Relaxed structures: TeAsI

One point defect at a time was put into TeAsI: As vacancy; Te vacancy; As-on-I antisite. The perfect cell has 24 atoms. Its lattice was held, and the atoms relaxed.

TeAsI (P21/m), relaxed in r2SCAN+D3(BJ):
{"group": "P2_1/m", "cell": {"a": 6.9, "b": 4.048, "c": 7.082, "beta": 91.41}, "sites": [["As", "2e", 0.0025, 0.25, 0.2267], ["I", "2e", 0.271, 0.25, 0.5985], ["Te", "2e", 0.2349, 0.75, 0.0841]]}

TeAsI (P21/m), relaxed in rVV10:
{"group": "P2_1/m", "cell": {"a": 6.769, "b": 4.128, "c": 7.251, "beta": 91.51}, "sites": [["As", "2e", 0.0075, 0.25, 0.2261], ["I", "2e", 0.2754, 0.25, 0.5968], ["Te", "2e", 0.2473, 0.75, 0.0818]]}

A neutral As vacancy in TeAsI (P21/m), 24-atom cell, spin-polarized, relaxed in r2SCAN+D3(BJ):
23
Lattice="-6.4267 0 -7.3521 7.7044 0 -6.389 0.6389 -8.0966 -6.8706" pbc="T T T"
Te 2.316 -7.297 -18.735
I -2.848 -7.014 -15.711
I 4.243 -7.092 -15.418
Te 0.811 -5.037 -15.384
As -0.393 -7.039 -13.82
As -0.315 -3.024 -13.847
As 2.803 -5.088 -13.557
As 6.82 -7.074 -13.165
Te 1.736 -7.158 -12.14
Te 1.715 -3.071 -12.051
I -1.642 -5.064 -12.038
I 5.267 -5.055 -11.534
I -3.517 -3.029 -9.127
I 3.801 -2.911 -8.657
Te 0.059 -0.978 -8.659
Te 0.514 -4.889 -8.113
As -1.109 -2.945 -7.141
As 2.266 -1.073 -7.068
As -4.818 -0.944 -7.146
Te 1.196 -3.521 -5.809
I -2.344 -0.92 -5.18
I 4.541 -1.018 -4.829
Te -0.41 -0.942 -1.566

A neutral As vacancy in TeAsI (P21/m), 24-atom cell, spin-polarized, relaxed in rVV10:
23
Lattice="-6.5987 0 -7.2301 7.8706 0 -6.2479 0.6359 -8.2565 -6.739" pbc="T T T"
Te 2.264 -7.365 -18.291
I -2.985 -7.109 -15.44
Te 0.797 -5.117 -15.163
I 4.328 -7.233 -15.147
As -0.424 -7.184 -13.577
As -0.378 -3.079 -13.605
As 2.815 -5.151 -13.267
As 6.938 -7.196 -12.968
Te 1.737 -7.313 -11.831
I -1.691 -5.185 -11.676
Te 1.678 -3.118 -11.72
I 5.37 -5.142 -11.293
I -3.625 -3.062 -8.968
Te 0.067 -0.986 -8.575
I 3.875 -3.012 -8.512
Te 0.499 -5.012 -8.118
As -1.12 -3.044 -7.017
As -4.976 -0.945 -6.979
As 2.291 -1.068 -6.898
Te 1.261 -3.7 -5.705
I -2.388 -0.982 -5.061
I 4.628 -1.018 -4.667
Te -0.412 -0.983 -1.612

A neutral Te vacancy in TeAsI (P21/m), 24-atom cell, relaxed in r2SCAN+D3(BJ):
23
Lattice="-6.4267 0 -7.3521 7.7044 0 -6.389 0.6389 -8.0966 -6.8706" pbc="T T T"
Te 2.341 -6.984 -19.015
I -2.821 -7.052 -15.839
I 4.168 -7.111 -15.446
Te 0.845 -5.074 -15.378
As -0.265 -3.158 -13.875
As -0.408 -7.158 -13.766
As 2.871 -5.048 -13.573
As 6.619 -7.322 -13.148
Te 1.718 -7.086 -12.087
Te 1.739 -3.03 -12.099
I -1.646 -5.08 -12.031
I -1.681 -0.935 -12.015
I 5.285 -5.048 -11.474
I -3.371 -2.98 -9.005
I 3.576 -3.005 -8.585
Te 0.186 -1.135 -8.463
As -4.782 -0.926 -7.321
As -0.55 -3.35 -6.956
As 1.727 -4.747 -6.874
As 2.268 -0.918 -6.85
I -2.456 -0.949 -5.25
Te 1.173 -2.957 -5.046
Te -0.521 -0.989 -1.619

A neutral Te vacancy in TeAsI (P21/m), 24-atom cell, relaxed in rVV10:
23
Lattice="-6.5987 0 -7.2301 7.8706 0 -6.2479 0.6359 -8.2565 -6.739" pbc="T T T"
Te 2.334 -7.14 -18.551
Te 0.837 -5.185 -15.182
I 4.305 -7.23 -15.14
As -0.454 -7.298 -13.56
As -0.319 -3.22 -13.65
As 2.894 -5.151 -13.31
As 6.748 -7.465 -12.889
Te 1.684 -7.208 -11.779
I -1.724 -5.174 -11.776
Te 1.72 -3.08 -11.8
I -1.79 -0.981 -11.76
I 5.399 -5.13 -11.265
I -3.432 -3.038 -8.883
I 3.649 -7.145 -8.362
I 3.653 -3.079 -8.419
Te 0.21 -1.142 -8.398
As -4.938 -0.958 -7.153
As -0.575 -3.424 -6.884
As 1.778 -4.87 -6.711
As 2.276 -0.942 -6.652
I -2.528 -0.992 -5.128
Te 1.137 -3.008 -4.875
Te -0.518 -1.001 -1.673

A neutral As-on-I antisite in TeAsI (P21/m), 24-atom cell, relaxed in r2SCAN+D3(BJ):
24
Lattice="-6.4267 0 -7.3521 7.7044 0 -6.389 0.6389 -8.0966 -6.8706" pbc="T T T"
Te 2.412 -7.057 -18.97
I -2.715 -7.093 -15.852
I 4.212 -7.064 -15.429
Te 0.768 -5.06 -15.383
As -0.513 -6.891 -13.682
As -0.513 -3.23 -13.682
As 2.822 -5.06 -13.635
As 6.885 -6.995 -13.514
As -1.732 -5.06 -12.364
Te 1.661 -7.037 -12.049
Te 1.661 -3.084 -12.049
I -1.744 -1.132 -12.002
I 5.296 -5.06 -11.606
I -3.493 -3.056 -9.04
Te 0.191 -5.06 -8.658
Te 0.23 -1.09 -8.574
I 3.712 -3.028 -8.5
As -4.894 -1.052 -7.234
As -0.819 -3.126 -7.125
As 2.172 -0.972 -6.752
As 2.628 -5.06 -6.531
Te 1.134 -3.064 -5.229
I -2.383 -0.892 -5.131
Te -0.409 -0.934 -1.703

A neutral As-on-I antisite in TeAsI (P21/m), 24-atom cell, relaxed in rVV10:
24
Lattice="-6.5987 0 -7.2301 7.8706 0 -6.2479 0.6359 -8.2565 -6.739" pbc="T T T"
Te 2.378 -7.205 -18.533
I -2.836 -7.235 -15.603
I 4.315 -7.19 -15.183
Te 0.763 -5.16 -15.147
As -0.534 -7.036 -13.414
As -0.534 -3.285 -13.414
As 6.984 -7.152 -13.286
As 2.859 -5.16 -13.34
As -1.795 -5.16 -12.032
I -1.822 -1.078 -11.768
Te 1.667 -7.187 -11.721
Te 1.667 -3.134 -11.721
I 5.411 -5.16 -11.353
I -3.555 -3.13 -8.935
Te 0.174 -5.16 -8.621
Te 0.222 -1.074 -8.496
I 3.763 -3.085 -8.373
As -5.031 -1.058 -7.093
As -0.886 -3.169 -7.038
As 2.204 -1.006 -6.601
As 2.645 -5.16 -6.32
Te 1.107 -3.115 -5.055
I -2.458 -0.987 -5.029
Te -0.414 -0.99 -1.757
